Relaxed crystal structures

Ca3Ga2As4 (C2/c), relaxed in r2SCAN+rVV10:
{"group": "C2/c", "cell": {"a": 12.921, "b": 10.124, "c": 6.592, "beta": 88.35}, "sites": [["Ca", "8f", 0.1224, 0.1256, 0.5215], ["Ca", "4e", 0, 0.399, 0.25], ["Ga", "8f", 0.297, 0.1214, 0.0912], ["As", "8f", 0.1116, 0.1706, 0.0209], ["As", "8f", 0.3479, 0.0906, 0.4405]]}

Mg3Ga2As4 (C2), relaxed in r2SCAN+rVV10:
{"group": "I2", "cell": {"a": 6.109, "b": 11.616, "c": 5.918, "beta": 91.22}, "sites": [["Mg", "2a", 0, 0.99, 0], ["Mg", "2a", 0, 0.2502, 0], ["Mg", "2b", 0.5, 0.2547, 0], ["Ga", "2a", 0, 0.5105, 0], ["Ga", "2b", 0.5, 0.7549, 0], ["As", "4c", 0.2459, 0.13, 0.2698], ["As", "4c", 0.225, 0.3834, 0.7528]]}

Mg3Ga2As4 (P-3m1), relaxed in r2SCAN+rVV10:
{"group": "P-3m1", "cell": {"a": 4.16, "c": 13.505}, "sites": [["Mg", "1a", 0, 0, 0], ["Mg", "2d", "1/3", "2/3", 0.4192], ["Ga", "2d", "2/3", "1/3", 0.1999], ["As", "2d", "1/3", "2/3", 0.1229], ["As", "2d", "2/3", "1/3", 0.3754]]}

Mg3In2N4 (C2), relaxed in r2SCAN:
{"group": "I2", "cell": {"a": 5.105, "b": 9.587, "c": 5.18, "beta": 89.43}, "sites": [["Mg", "2a", 0, 0.99, 0], ["Mg", "2a", 0, 0.267, 0], ["Mg", "2b", 0.5, 0.2744, 0], ["In", "2a", 0, 0.5521, 0], ["In", "2b", 0.5, 0.7771, 0], ["N", "4c", 0.236, 0.1513, 0.2258], ["N", "4c", 0.2392, 0.3917, 0.7739]]}

Ba3In2As4 (C2/c), relaxed in r2SCAN+rVV10:
{"group": "C2/c", "cell": {"a": 14.333, "b": 11.155, "c": 7.216, "beta": 89.71}, "sites": [["Ba", "8f", 0.1232, 0.1282, 0.5432], ["Ba", "4e", 0, 0.4017, 0.25], ["In", "8f", 0.296, 0.123, 0.0833], ["As", "8f", 0.114, 0.1735, 0.0282], ["As", "8f", 0.3432, 0.0875, 0.4341]]}

Sr3In2As4 (C2/c), relaxed in r2SCAN+rVV10:
{"group": "C2/c", "cell": {"a": 13.759, "b": 10.799, "c": 7.011, "beta": 88.26}, "sites": [["Sr", "8f", 0.1221, 0.1269, 0.5319], ["Sr", "4e", 0, 0.4013, 0.25], ["In", "8f", 0.2971, 0.124, 0.0922], ["As", "8f", 0.1085, 0.1683, 0.0266], ["As", "8f", 0.3476, 0.0925, 0.4466]]}

Ca3In2P4 (Pnnm), relaxed in r2SCAN+rVV10:
{"group": "Pnnm", "cell": {"a": 6.473, "b": 15.748, "c": 4.18}, "sites": [["Ca", "2a", 0, 0, 0], ["Ca", "4g", 0.2708, 0.1954, 0], ["In", "4g", 0.1388, 0.4115, 0], ["P", "4g", 0.2341, 0.8279, 0], ["P", "4g", 0.2534, 0.5692, 0]]}
